Relaxed point defects in SrYCuTe3 (Pnma)

Each is one defect in a periodic cell, named by the atoms that it adds and removes. Nearby atoms may have rearranged, and its site needn't be the most stable one. Unless it was free, the lattice is the bulk crystal's, which may come from another functional.

One Te vacancy (Cu12Sr12Te35Y12, charge +2), relaxed in r2SCAN+rVV10:
71
Lattice="11.3403 0 0 0 12.9679 0 0 0 14.4114" pbc="T T T"
Sr 8.783 1.079 0.075
Sr 8.726 5.413 0.085
Sr 2.797 7.568 0.059
Sr 8.726 9.713 0.084
Te 6.604 3.234 1.493
Te 6.546 7.566 1.457
Te 6.604 11.895 1.493
Te 10.79 3.241 1.608
Te 10.785 7.564 1.618
Te 10.789 11.886 1.607
Te 3.03 1.083 2.46
Te 2.999 5.37 2.494
Te 2.999 9.759 2.495
Cu 8.592 7.564 3.086
Cu 8.632 3.233 3.16
Cu 8.631 11.896 3.16
Y 5.901 1.081 3.519
Y 5.869 5.411 3.508
Y 5.869 9.718 3.507
Y 0.227 1.081 3.652
Y 0.206 5.392 3.662
Y 0.205 9.738 3.663
Cu 2.906 3.213 4.035
Cu 2.937 7.565 4.015
Cu 2.909 11.918 4.03
Te 8.709 1.08 4.749
Te 8.674 5.434 4.668
Te 8.672 9.693 4.666
Te 5.09 3.249 5.558
Te 5.098 7.565 5.551
Te 5.091 11.88 5.553
Te 0.91 3.218 5.725
Te 0.907 7.565 5.681
Te 0.915 11.911 5.722
Sr 3.157 1.08 7.108
Sr 8.127 3.329 7.102
Sr 3.052 5.426 7.105
Sr 3.055 9.707 7.104
Sr 8.123 11.798 7.102
Sr 8.342 7.565 7.208
Te 10.427 5.3 8.696
Te 10.426 9.835 8.695
Te 6.257 5.458 8.788
Te 6.256 9.674 8.787
Te 6.441 1.083 8.875
Te 2.632 3.24 9.631
Te 2.626 11.892 9.633
Te 2.678 7.567 9.662
Cu 8.396 5.427 10.338
Cu 8.397 9.699 10.337
Y 11.134 7.567 10.66
Y 5.45 3.345 10.79
Y 5.445 11.789 10.787
Y 11.252 3.463 10.938
Y 5.485 7.568 10.868
Y 11.243 11.67 10.938
Cu 2.828 1.082 11.181
Cu 2.731 5.389 11.217
Cu 2.732 9.744 11.218
Cu 7.226 1.083 11.377
Te 8.41 3.29 11.94
Te 8.37 7.565 11.918
Te 8.402 11.835 11.942
Te 0.624 1.079 12.683
Te 4.864 1.081 12.806
Te 0.649 9.62 12.849
Te 4.771 5.392 12.872
Te 0.651 5.518 12.851
Te 4.77 9.744 12.872
Sr 2.682 3.239 14.374
Sr 2.68 11.895 14.379

One Y vacancy (Cu12Sr12Te36Y11, charge -3), relaxed in r2SCAN+rVV10:
71
Lattice="11.3403 0 0 0 12.9679 0 0 0 14.4114" pbc="T T T"
Sr 2.543 3.193 0.098
Sr 8.81 5.384 0.105
Sr 8.806 9.737 0.107
Sr 2.545 11.941 0.102
Sr 8.845 1.077 0.211
Te 6.586 3.26 1.494
Te 6.595 7.562 1.492
Te 6.586 11.862 1.493
Te 10.77 3.262 1.622
Te 10.803 7.561 1.648
Te 10.769 11.857 1.621
Te 3.029 5.428 2.47
Te 3.03 9.699 2.472
Te 2.968 1.086 2.581
Cu 8.613 7.563 3.146
Cu 8.618 3.254 3.164
Cu 8.618 11.873 3.161
Y 5.887 1.077 3.54
Y 5.887 5.387 3.535
Y 5.888 9.735 3.535
Y 0.215 5.295 3.671
Y 0.218 9.824 3.67
Cu 2.935 3.286 4.048
Cu 2.935 7.567 4.035
Cu 2.931 11.86 4.036
Te 8.743 1.078 4.648
Te 8.672 5.429 4.723
Te 8.673 9.696 4.72
Te 5.117 3.262 5.594
Te 5.097 7.566 5.584
Te 5.113 11.861 5.592
Te 0.922 3.275 5.706
Te 0.902 7.559 5.664
Te 0.918 11.853 5.696
Sr 2.942 1.078 6.96
Sr 8.306 3.189 7.124
Sr 3.005 5.384 7.093
Sr 2.994 9.745 7.093
Sr 8.302 11.933 7.124
Sr 8.263 7.561 7.255
Te 10.41 1.078 8.717
Te 10.394 5.4 8.719
Te 10.397 9.728 8.717
Te 6.258 1.079 8.834
Te 6.264 5.389 8.85
Te 6.264 9.736 8.849
Te 2.668 3.218 9.645
Te 2.666 7.564 9.638
Te 2.67 11.908 9.647
Cu 8.399 1.078 10.389
Cu 8.403 5.393 10.414
Cu 8.405 9.73 10.412
Y 11.131 3.237 10.737
Y 11.129 7.564 10.736
Y 11.134 11.889 10.737
Y 5.458 3.226 10.877
Y 5.458 7.563 10.876
Y 5.46 11.9 10.878
Cu 2.724 1.08 11.226
Cu 2.717 5.393 11.187
Cu 2.72 9.734 11.189
Te 8.332 3.223 11.972
Te 8.331 7.562 11.97
Te 8.333 11.9 11.97
Te 0.576 1.08 12.773
Te 0.591 5.4 12.759
Te 0.592 9.73 12.758
Te 4.715 1.079 12.906
Te 4.701 5.392 12.888
Te 4.703 9.733 12.888
Sr 2.571 7.566 14.362

One Y vacancy (Cu12Sr12Te36Y11, charge -2, atomic moments summing to 0.7 μB), relaxed in r2SCAN+rVV10:
71
Lattice="11.3403 0 0 0 12.9679 0 0 0 14.4114" pbc="T T T"
Sr 2.537 3.198 0.061
Sr 8.794 5.384 0.084
Sr 8.802 9.741 0.087
Sr 2.549 11.922 0.052
Sr 8.839 1.078 0.18
Te 6.576 3.251 1.497
Te 6.601 7.562 1.497
Te 6.599 11.873 1.507
Te 10.747 3.267 1.632
Te 10.795 7.564 1.637
Te 10.766 11.87 1.625
Te 3.016 5.42 2.473
Te 3.039 9.698 2.465
Te 2.948 1.069 2.579
Cu 8.606 3.244 3.166
Cu 8.621 7.564 3.15
Cu 8.637 11.888 3.172
Y 5.884 1.078 3.543
Y 5.879 5.396 3.535
Y 5.893 9.729 3.538
Y 0.204 5.316 3.668
Y 0.213 9.807 3.658
Cu 2.921 3.249 4.025
Cu 2.931 7.562 4.036
Cu 2.957 11.854 4.028
Te 8.74 1.085 4.656
Te 8.662 5.424 4.727
Te 8.684 9.703 4.726
Te 5.094 3.259 5.585
Te 5.092 7.568 5.585
Te 5.116 11.872 5.592
Te 0.927 3.267 5.688
Te 0.902 7.562 5.669
Te 0.946 11.864 5.671
Sr 2.949 1.084 7.002
Sr 3.005 5.387 7.114
Sr 3.002 9.741 7.116
Sr 8.294 3.201 7.167
Sr 8.302 11.929 7.164
Sr 8.266 7.563 7.271
Te 10.419 1.08 8.708
Te 10.397 5.398 8.716
Te 10.408 9.733 8.712
Te 6.25 1.079 8.828
Te 6.261 5.389 8.846
Te 6.265 9.737 8.847
Te 2.669 3.219 9.66
Te 2.664 7.564 9.653
Te 2.672 11.909 9.66
Cu 8.398 1.079 10.373
Cu 8.403 5.393 10.41
Cu 8.409 9.734 10.407
Y 11.132 3.237 10.736
Y 11.128 7.561 10.736
Y 11.136 11.889 10.737
Y 5.459 3.226 10.879
Y 5.458 7.562 10.875
Y 5.463 11.901 10.879
Cu 2.727 1.082 11.239
Cu 2.718 5.393 11.199
Cu 2.726 9.736 11.2
Te 8.332 3.222 11.961
Te 8.328 7.565 11.96
Te 8.336 11.905 11.959
Te 0.572 1.08 12.775
Te 0.585 5.396 12.766
Te 0.589 9.725 12.761
Te 4.722 1.08 12.917
Te 4.711 5.389 12.893
Te 4.72 9.733 12.892
Sr 2.582 7.562 14.344

One interstitial Te atom (Cu12Sr12Te37Y12, charge -2), loosely relaxed in r2SCAN+rVV10:
73
Lattice="11.3403 0 0 0 12.9679 0 0 0 14.4114" pbc="T T T"
Sr 8.885 1.121 0.041
Sr 2.771 7.69 0.022
Sr 2.743 11.76 0.005
Sr 8.873 5.37 0.053
Sr 8.678 9.729 0.134
Te 5.404 9.765 0.301
Te 6.697 3.246 1.54
Te 10.853 3.242 1.677
Te 10.875 7.577 1.661
Te 10.888 11.87 1.653
Te 7.013 7.289 1.769
Te 7.05 12.185 1.786
Te 3.114 1.069 2.504
Te 3.114 5.409 2.508
Te 2.826 9.722 2.726
Cu 8.684 3.24 3.223
Y 5.832 9.748 3.282
Cu 8.969 7.442 3.447
Cu 9.003 11.994 3.462
Y 6.007 1.136 3.632
Y 6.011 5.36 3.636
Y 0.287 1.051 3.69
Y 0.287 5.433 3.688
Y 0.079 9.726 3.81
Cu 3.057 3.235 4.048
Cu 2.927 7.486 4.137
Cu 2.934 11.957 4.136
Te 8.582 9.721 4.794
Te 8.813 1.189 4.903
Te 8.811 5.292 4.902
Te 5.161 7.595 5.539
Te 5.159 11.873 5.547
Te 5.187 3.243 5.642
Te 1.007 3.243 5.683
Te 0.896 7.54 5.785
Te 0.903 11.908 5.784
Sr 3.129 1.102 7.031
Sr 3.134 5.395 7.013
Sr 3.128 9.729 7.089
Sr 8.257 7.55 7.264
Sr 8.262 11.894 7.263
Sr 8.271 3.238 7.4
Te 6.201 1.103 8.814
Te 10.36 1.106 8.779
Te 6.19 5.365 8.803
Te 10.353 5.379 8.78
Te 6.236 9.722 8.759
Te 10.329 9.724 8.756
Te 2.487 7.399 9.472
Te 2.495 12.041 9.478
Te 2.611 3.24 9.646
Cu 8.324 1.072 10.409
Cu 8.312 5.42 10.4
Cu 8.315 9.725 10.418
Cu 1.811 9.721 10.517
Y 5.356 7.531 10.731
Y 5.355 11.902 10.748
Y 11.116 3.243 10.812
Y 10.995 7.532 10.788
Y 10.996 11.914 10.787
Y 5.386 3.236 10.889
Cu 2.703 1.085 11.208
Cu 2.7 5.396 11.212
Te 8.278 3.248 11.949
Te 8.175 7.561 11.963
Te 3.943 9.702 11.98
Te 8.182 11.892 11.964
Te 0.596 1.06 12.818
Te 0.596 5.425 12.82
Te 0.409 9.721 12.782
Te 4.709 1.051 12.887
Te 4.714 5.425 12.88
Sr 2.607 3.243 14.407

One interstitial Sr atom (Cu12Sr13Te36Y12, charge +2), loosely relaxed in r2SCAN+rVV10:
73
Lattice="11.3403 0 0 0 12.9679 0 0 0 14.4114" pbc="T T T"
Sr 8.908 1.111 0.108
Sr 8.909 5.373 0.108
Sr 9.427 9.727 0.441
Te 6.734 3.244 1.556
Te 10.913 3.24 1.716
Te 6.876 7.528 1.679
Te 6.877 11.931 1.68
Te 11.026 7.472 1.768
Te 11.029 11.981 1.771
Te 3.286 9.727 2.418
Te 3.195 1.104 2.511
Te 3.193 5.38 2.513
Cu 8.735 3.242 3.236
Cu 8.897 7.578 3.316
Cu 8.897 11.875 3.318
Y 6.042 1.141 3.633
Y 6.038 5.347 3.631
Y 6.1 9.729 3.714
Y 0.418 1.137 3.783
Y 0.414 5.349 3.785
Y 0.505 9.727 3.752
Cu 3.106 7.58 4.013
Cu 3.105 11.877 4.012
Cu 3.056 3.242 4.098
Te 8.854 1.089 4.8
Te 8.851 5.395 4.799
Te 8.937 9.727 4.808
Te 5.225 3.244 5.637
Te 5.228 7.552 5.613
Te 5.227 11.907 5.613
Te 1.12 7.564 5.734
Te 1.121 11.888 5.736
Te 1.06 3.241 5.825
Sr 3.199 1.115 7.166
Sr 3.201 5.373 7.161
Sr 3.2 9.727 7.211
Sr 8.307 3.242 7.265
Sr 8.26 7.555 7.282
Sr 8.259 11.896 7.283
Te 10.316 1.089 8.791
Te 10.318 5.401 8.792
Te 10.323 9.727 8.774
Te 6.241 1.138 8.858
Te 6.241 5.347 8.858
Te 6.219 9.726 8.855
Te 2.499 7.435 9.578
Te 2.499 12.018 9.579
Te 2.611 3.244 9.738
Cu 8.316 1.073 10.489
Cu 8.317 5.411 10.488
Cu 8.332 9.726 10.458
Cu 1.96 9.726 10.637
Y 5.333 7.464 10.731
Y 5.331 11.987 10.731
Y 11.059 3.243 10.79
Y 10.98 7.538 10.783
Y 10.98 11.916 10.783
Y 5.394 3.242 10.951
Cu 2.71 1.083 11.283
Cu 2.712 5.403 11.285
Te 8.268 3.244 12.027
Te 8.174 7.617 12.072
Te 8.172 11.836 12.072
Te 3.98 9.725 12.324
Te 0.535 1.087 12.806
Te 0.535 5.402 12.805
Te 0.449 9.727 12.764
Te 4.717 1.025 12.946
Te 4.72 5.46 12.947
Sr 6.425 9.729 13.935
Sr 2.59 3.245 14.392
Sr 2.495 7.51 14.395
Sr 2.495 11.944 14.395

One interstitial Y atom (Cu12Sr12Te36Y13, charge +3), relaxed in r2SCAN+rVV10:
73
Lattice="11.3403 0 0 0 12.9679 0 0 0 14.4114" pbc="T T T"
Sr 8.78 1.094 0.06
Y 4.756 7.578 0.698
Te 6.65 3.3 1.512
Te 6.649 11.861 1.511
Te 10.839 3.265 1.637
Te 10.836 11.894 1.639
Te 10.818 7.579 1.696
Te 7.225 7.58 1.941
Te 3.173 5.504 2.342
Te 3.169 9.654 2.345
Te 3.085 1.096 2.407
Cu 8.667 3.244 3.156
Cu 8.664 11.912 3.159
Y 5.961 1.097 3.498
Y 0.288 1.096 3.657
Y 6.017 5.297 3.719
Y 0.332 5.399 3.672
Cu 9.208 7.58 3.727
Y 0.331 9.761 3.674
Y 6.013 9.867 3.718
Cu 3.036 3.235 3.961
Cu 3.042 7.576 3.996
Cu 3.033 11.927 3.963
Te 8.744 1.094 4.718
Te 8.829 5.31 4.837
Te 8.826 9.849 4.84
Te 5.088 3.201 5.599
Te 5.154 7.581 5.585
Te 5.087 11.961 5.6
Te 1.047 3.266 5.651
Te 1.041 7.577 5.666
Te 1.042 11.892 5.653
Sr 3.026 1.098 7.243
Sr 3.096 5.424 7.198
Sr 3.095 9.74 7.194
Sr 8.172 3.23 7.282
Sr 8.188 7.579 7.26
Sr 8.171 11.928 7.285
Te 10.34 1.096 8.573
Te 10.311 5.41 8.667
Te 10.311 9.754 8.669
Te 6.148 1.095 8.848
Te 6.163 5.399 8.86
Te 6.165 9.76 8.86
Te 2.59 3.277 9.719
Te 2.545 7.584 9.707
Te 2.595 11.885 9.713
Cu 8.353 1.091 10.315
Cu 8.326 5.417 10.398
Cu 8.326 9.727 10.399
Y 11 3.183 10.62
Y 10.948 7.58 10.63
Y 11.007 11.975 10.619
Y 5.389 7.579 10.791
Y 5.388 3.22 10.879
Y 5.392 11.937 10.882
Cu 2.675 1.092 11.249
Cu 2.592 5.444 11.217
Cu 2.587 9.722 11.222
Te 8.243 3.223 11.911
Te 8.243 11.931 11.91
Te 8.212 7.577 11.977
Te 0.367 5.293 12.638
Te 0.365 9.869 12.643
Te 0.468 1.096 12.72
Te 4.684 1.094 12.929
Te 4.599 5.478 12.934
Te 4.594 9.678 12.934
Sr 1.821 7.58 14.018
Sr 2.473 3.219 14.308
Sr 2.47 11.941 14.312
Sr 8.843 5.341 14.404
Sr 8.84 9.818 14.406

One interstitial Y atom (Cu12Sr12Te36Y13, charge +2, atomic moments summing to 0.6 μB), relaxed in r2SCAN+rVV10:
73
Lattice="11.3403 0 0 0 12.9679 0 0 0 14.4114" pbc="T T T"
Sr 8.842 5.346 0.013
Sr 8.841 9.808 0.018
Sr 8.779 1.094 0.067
Y 4.807 7.575 0.641
Te 6.646 3.294 1.506
Te 6.642 11.865 1.503
Te 10.836 3.256 1.642
Te 10.833 11.901 1.645
Te 10.8 7.579 1.719
Te 7.251 7.576 1.968
Te 3.155 5.498 2.338
Te 3.147 9.658 2.337
Te 3.087 1.096 2.422
Cu 8.659 3.244 3.155
Cu 8.653 11.915 3.156
Y 5.954 1.094 3.509
Y 0.298 1.095 3.667
Y 5.987 5.332 3.679
Y 0.345 5.399 3.672
Y 0.343 9.761 3.674
Y 5.978 9.821 3.668
Cu 9.202 7.581 3.758
Cu 3.06 3.254 3.963
Cu 3.04 7.578 3.987
Cu 3.059 11.905 3.964
Te 8.747 1.096 4.715
Te 8.825 5.294 4.846
Te 8.816 9.868 4.845
Te 5.121 3.211 5.602
Te 5.145 7.579 5.591
Te 5.122 11.949 5.599
Te 1.059 3.262 5.655
Te 1.046 7.579 5.673
Te 1.056 11.896 5.657
Sr 3.056 1.096 7.206
Sr 3.104 5.419 7.18
Sr 8.193 7.581 7.236
Sr 3.107 9.745 7.177
Sr 8.168 3.236 7.277
Sr 8.168 11.924 7.277
Te 10.33 1.098 8.572
Te 10.305 5.418 8.679
Te 10.306 9.747 8.678
Te 6.153 1.093 8.849
Te 6.165 5.404 8.859
Te 6.167 9.752 8.86
Te 2.586 3.273 9.696
Te 2.537 7.583 9.696
Te 2.591 11.888 9.695
Cu 8.352 1.089 10.325
Cu 8.321 5.42 10.406
Cu 8.324 9.726 10.406
Y 11.002 3.186 10.623
Y 11.005 11.976 10.62
Y 10.954 7.582 10.658
Y 5.375 7.579 10.799
Y 5.383 3.221 10.875
Y 5.387 11.936 10.881
Cu 2.667 1.094 11.231
Cu 2.586 5.441 11.21
Cu 2.579 9.724 11.214
Te 8.241 3.224 11.916
Te 8.241 11.928 11.918
Te 8.203 7.577 11.99
Te 0.371 5.285 12.646
Te 0.364 9.882 12.646
Te 0.474 1.097 12.72
Te 4.668 1.097 12.92
Te 4.602 5.45 12.903
Te 4.595 9.706 12.905
Sr 1.799 7.59 14.085
Sr 2.472 3.231 14.335
Sr 2.469 11.933 14.339

One interstitial Cu atom (Cu13Sr12Te36Y12, charge +1), relaxed in r2SCAN+rVV10:
73
Lattice="11.3403 0 0 0 12.9679 0 0 0 14.4114" pbc="T T T"
Sr 8.768 1.091 0.022
Sr 8.77 5.392 0.021
Sr 8.788 9.726 0.037
Cu 5.251 9.727 0.871
Te 6.61 3.242 1.511
Te 6.6 7.582 1.52
Te 6.599 11.873 1.52
Te 10.778 3.242 1.615
Te 10.775 7.563 1.615
Te 10.776 11.889 1.615
Te 3.017 1.075 2.444
Te 3.018 5.41 2.444
Te 3.095 9.727 2.444
Cu 8.631 3.242 3.177
Cu 8.633 7.632 3.179
Cu 8.633 11.821 3.175
Y 5.857 1.108 3.557
Y 5.857 5.378 3.556
Y 0.241 9.727 3.632
Y 0.218 1.086 3.653
Y 0.218 5.399 3.653
Y 5.943 9.728 3.716
Cu 2.941 3.243 4.005
Cu 2.991 7.563 4.006
Cu 2.993 11.891 4.006
Te 8.677 1.051 4.7
Te 8.677 5.433 4.701
Te 8.752 9.727 4.774
Te 5.073 3.243 5.584
Te 5.099 7.537 5.615
Te 5.1 11.915 5.616
Te 0.922 3.242 5.681
Te 0.963 7.571 5.654
Te 0.964 11.881 5.654
Sr 3.031 1.088 7.172
Sr 8.333 3.24 7.201
Sr 3.03 5.4 7.174
Sr 3.058 9.729 7.17
Sr 8.296 7.555 7.276
Sr 8.295 11.896 7.277
Te 10.441 1.08 8.696
Te 10.44 5.408 8.696
Te 10.451 9.727 8.697
Te 6.279 1.115 8.806
Te 6.279 5.369 8.806
Te 6.266 9.727 8.843
Te 2.686 3.243 9.689
Te 2.691 7.566 9.685
Te 2.693 11.89 9.686
Cu 8.418 1.076 10.371
Cu 8.418 5.409 10.372
Cu 8.438 9.726 10.368
Y 11.148 3.243 10.724
Y 11.153 7.562 10.726
Y 11.155 11.891 10.726
Y 5.517 7.499 10.822
Y 5.518 11.953 10.825
Y 5.484 3.242 10.878
Cu 2.753 1.082 11.242
Cu 2.752 5.405 11.238
Cu 2.612 9.729 11.204
Te 8.355 3.243 11.924
Te 8.356 7.569 11.932
Te 8.357 11.886 11.932
Te 0.582 1.091 12.769
Te 0.582 5.398 12.769
Te 0.557 9.726 12.791
Te 4.751 9.726 12.788
Te 4.774 1.075 12.906
Te 4.773 5.409 12.904
Sr 2.616 3.244 14.339
Sr 2.575 7.547 14.309
Sr 2.574 11.909 14.309

Te in place of one Sr atom (Cu12Sr11Te37Y12, charge +2), relaxed in r2SCAN+rVV10:
72
Lattice="11.3403 0 0 0 12.9679 0 0 0 14.4114" pbc="T T T"
Sr 8.745 1.084 0.078
Sr 8.758 5.4 0.061
Sr 8.75 9.73 0.053
Te 6.575 3.266 1.493
Te 6.563 7.572 1.493
Te 6.582 11.874 1.513
Te 10.762 3.249 1.642
Te 10.765 7.568 1.641
Te 10.759 11.884 1.634
Te 3.016 1.075 2.483
Te 2.99 5.416 2.471
Te 2.997 9.713 2.471
Cu 8.591 7.582 3.141
Cu 8.576 3.239 3.176
Cu 8.587 11.897 3.187
Y 5.89 1.095 3.491
Y 5.853 5.429 3.512
Y 5.853 9.703 3.512
Y 0.218 1.075 3.673
Y 0.202 5.39 3.705
Y 0.205 9.743 3.691
Cu 2.967 3.295 4.007
Cu 2.928 7.564 4.045
Cu 2.938 11.832 4.02
Te 8.672 1.089 4.728
Te 8.641 5.42 4.712
Te 8.647 9.724 4.723
Te 5.05 3.19 5.627
Te 5.084 7.574 5.582
Te 5.03 11.976 5.641
Te 1.003 3.191 5.711
Te 0.906 7.566 5.71
Te 0.973 11.929 5.729
Sr 3.037 5.408 7.15
Sr 3.033 9.725 7.144
Sr 8.264 3.269 7.222
Sr 8.263 11.865 7.226
Te 3.451 1.071 7.323
Sr 8.261 7.563 7.263
Te 10.373 1.078 8.661
Te 10.413 5.397 8.686
Te 10.403 9.727 8.7
Te 6.216 1.084 8.813
Te 6.24 5.394 8.842
Te 6.243 9.732 8.843
Te 2.701 3.128 9.61
Te 2.71 11.979 9.625
Te 2.661 7.572 9.659
Cu 8.496 1.082 10.424
Cu 8.403 5.403 10.375
Cu 8.396 9.721 10.392
Y 11.134 3.23 10.694
Y 11.11 7.557 10.703
Y 11.133 11.894 10.696
Y 5.473 3.265 10.924
Y 5.482 7.562 10.851
Y 5.48 11.86 10.931
Cu 2.704 5.439 11.204
Cu 2.725 9.711 11.217
Cu 2.753 1.076 11.299
Te 8.34 3.227 11.921
Te 8.346 11.903 11.929
Te 8.334 7.555 11.951
Te 0.576 5.368 12.723
Te 0.585 9.747 12.726
Te 0.56 1.077 12.76
Te 4.774 1.08 12.933
Te 4.694 5.403 12.88
Te 4.713 9.716 12.898
Sr 2.58 3.225 14.381
Sr 2.544 7.559 14.368
Sr 2.584 11.902 14.373

Te in place of one Sr atom (Cu12Sr11Te37Y12, charge -2), relaxed in r2SCAN+rVV10:
72
Lattice="11.3403 0 0 0 12.9679 0 0 0 14.4114" pbc="T T T"
Sr 8.695 1.117 0.035
Sr 8.677 5.43 0.017
Sr 8.708 9.728 0.048
Te 6.616 3.264 1.522
Te 6.595 7.557 1.504
Te 6.603 11.897 1.479
Te 10.748 11.903 1.549
Te 10.728 3.304 1.554
Te 10.738 7.53 1.569
Te 3.011 1.1 2.378
Te 3.026 5.431 2.425
Te 3.017 9.754 2.379
Cu 8.618 11.898 3.134
Cu 8.625 3.306 3.184
Cu 8.608 7.58 3.159
Y 5.845 1.078 3.547
Y 0.2 9.684 3.542
Y 5.878 9.743 3.519
Y 0.213 1.166 3.56
Y 5.891 5.378 3.556
Y 0.232 5.381 3.657
Cu 2.931 3.253 3.979
Cu 2.949 7.61 3.955
Cu 2.937 11.908 3.953
Te 8.68 1.106 4.683
Te 8.7 5.448 4.742
Te 8.69 9.738 4.701
Te 0.785 11.891 5.415
Te 5.068 3.221 5.538
Te 5.079 11.877 5.483
Te 0.927 3.224 5.629
Te 0.952 7.565 5.636
Te 5.083 7.554 5.555
Sr 3.062 9.723 7.047
Sr 3.052 5.265 7.128
Sr 8.142 3.273 7.203
Sr 8.207 11.948 7.208
Sr 8.234 7.617 7.252
Te 2.113 12.571 8.033
Te 10.409 9.767 8.642
Te 10.228 1.232 8.697
Te 10.401 5.455 8.657
Te 6.232 5.442 8.829
Te 6.171 1.068 8.882
Te 6.24 9.815 8.876
Te 2.693 7.526 9.627
Te 2.678 3.165 9.678
Cu 8.413 5.428 10.348
Cu 8.421 9.749 10.348
Cu 8.276 1.15 10.399
Y 0.096 12.016 10.427
Te 3.034 11.834 10.561
Y 11.159 3.307 10.695
Y 11.16 7.621 10.688
Y 5.458 3.26 10.877
Y 5.482 7.601 10.873
Y 5.91 11.987 11.08
Cu 2.715 5.285 11.2
Cu 2.744 9.358 11.445
Cu 2.82 1.361 11.552
Te 8.349 3.31 11.938
Te 8.359 7.596 11.903
Te 8.714 11.912 11.93
Te 0.56 5.467 12.749
Te 0.524 9.764 12.738
Te 0.518 1.16 12.761
Te 4.738 5.454 12.891
Te 4.864 9.699 12.983
Te 4.936 1.214 13.067
Sr 2.608 11.941 14.219
Sr 2.584 3.297 14.325
Sr 2.575 7.594 14.33

Te in place of one Sr atom (Cu12Sr11Te37Y12, charge +1, atomic moments summing to 0.6 μB), relaxed in r2SCAN+rVV10:
72
Lattice="11.3403 0 0 0 12.9679 0 0 0 14.4114" pbc="T T T"
Sr 8.592 1.083 0.094
Sr 8.617 5.403 0.084
Sr 8.606 9.726 0.081
Te 6.45 3.27 1.543
Te 6.441 7.563 1.536
Te 10.658 3.242 1.588
Te 10.656 7.567 1.581
Te 6.456 11.875 1.557
Te 10.655 11.891 1.585
Te 2.889 1.075 2.478
Te 2.875 5.406 2.476
Te 2.871 9.725 2.474
Cu 8.515 7.573 3.133
Cu 8.516 3.25 3.157
Cu 8.522 11.882 3.167
Y 5.734 1.09 3.541
Y 0.053 5.387 3.64
Y 5.715 5.427 3.563
Y 0.049 9.747 3.636
Y 5.706 9.703 3.556
Y 0.081 1.081 3.656
Cu 2.866 3.26 4.026
Cu 2.85 7.566 4.037
Cu 2.859 11.869 4.038
Te 8.541 1.086 4.71
Te 8.515 5.416 4.707
Te 8.513 9.72 4.714
Te 0.794 3.247 5.637
Te 0.774 7.563 5.645
Te 4.96 7.57 5.628
Te 0.782 11.883 5.642
Te 4.929 3.189 5.665
Te 4.927 11.962 5.673
Sr 2.839 5.388 7.105
Sr 2.839 9.747 7.101
Sr 8.425 3.253 7.222
Sr 8.429 11.875 7.224
Sr 8.386 7.566 7.267
Te 3.465 1.077 7.429
Te 10.532 1.077 8.7
Te 10.522 5.396 8.722
Te 10.521 9.729 8.734
Te 6.352 5.384 8.809
Te 6.354 9.744 8.814
Te 6.452 1.08 8.856
Te 2.826 3.144 9.618
Te 2.778 7.569 9.624
Te 2.832 11.977 9.624
Cu 8.587 1.08 10.42
Cu 8.468 5.405 10.373
Cu 8.467 9.721 10.382
Y 11.265 3.216 10.727
Y 11.248 7.561 10.736
Y 11.265 11.913 10.728
Y 5.61 7.562 10.815
Y 5.65 3.244 10.884
Y 5.652 11.883 10.886
Cu 2.796 5.487 11.22
Cu 2.806 9.649 11.231
Cu 2.818 1.081 11.31
Te 8.448 7.559 11.946
Te 8.479 3.246 11.952
Te 8.485 11.884 11.956
Te 0.672 1.078 12.802
Te 0.693 5.379 12.75
Te 4.821 5.399 12.846
Te 0.694 9.746 12.752
Te 4.886 1.079 12.904
Te 4.832 9.723 12.853
Sr 2.711 3.232 14.373
Sr 2.684 7.562 14.37
Sr 2.711 11.897 14.363

Te in place of one Sr atom (Cu12Sr11Te37Y12, charge -1, atomic moments summing to 0.6 μB), loosely relaxed in r2SCAN+rVV10:
72
Lattice="11.3403 0 0 0 12.9679 0 0 0 14.4114" pbc="T T T"
Sr 8.649 5.422 0.034
Sr 8.685 1.113 0.059
Sr 8.702 9.722 0.074
Te 6.573 3.263 1.521
Te 6.566 7.562 1.509
Te 6.59 11.895 1.491
Te 10.74 3.29 1.557
Te 10.74 7.505 1.568
Te 10.761 11.893 1.579
Te 2.999 1.104 2.404
Te 3.006 5.417 2.442
Te 3.014 9.732 2.395
Cu 8.615 3.298 3.144
Cu 8.604 7.576 3.14
Cu 8.617 11.892 3.141
Y 0.188 9.63 3.535
Y 5.865 9.741 3.54
Y 5.832 1.083 3.565
Y 0.201 1.167 3.585
Y 5.853 5.389 3.58
Y 0.216 5.372 3.678
Cu 2.919 3.243 4.013
Cu 2.941 7.591 3.975
Cu 2.938 11.895 3.95
Te 8.673 1.109 4.682
Te 8.68 5.441 4.721
Te 8.691 9.732 4.699
Te 0.819 11.848 5.454
Te 5.053 11.877 5.512
Te 5.058 3.222 5.555
Te 5.06 7.583 5.59
Te 0.912 3.211 5.662
Te 0.945 7.568 5.659
Sr 3.042 5.289 7.121
Sr 3.035 9.799 7.137
Sr 8.14 3.285 7.183
Sr 8.284 7.604 7.24
Sr 8.226 11.942 7.193
Te 2.031 12.91 7.97
Te 10.481 9.788 8.636
Te 10.172 1.261 8.73
Te 10.418 5.455 8.67
Te 6.254 5.437 8.828
Te 6.168 1.063 8.862
Te 6.306 9.783 8.865
Te 2.713 7.51 9.624
Te 2.686 3.202 9.683
Cu 8.489 9.775 10.348
Te 3.053 11.737 10.282
Cu 8.241 1.156 10.431
Cu 8.424 5.443 10.355
Y 0.082 12.051 10.431
Y 11.159 3.321 10.72
Y 11.182 7.608 10.706
Y 5.478 3.25 10.868
Y 5.509 7.577 10.863
Y 5.933 11.967 11.031
Cu 2.727 5.312 11.224
Cu 2.811 1.25 11.414
Cu 2.726 9.366 11.41
Te 8.382 7.61 11.909
Te 8.723 11.915 11.941
Te 8.349 3.311 11.96
Te 0.571 1.131 12.749
Te 0.541 9.791 12.735
Te 0.576 5.465 12.772
Te 4.763 5.447 12.894
Te 4.824 9.738 12.914
Te 4.88 1.142 13
Sr 2.621 3.283 14.322
Sr 2.607 7.581 14.345
Sr 2.615 11.92 14.296
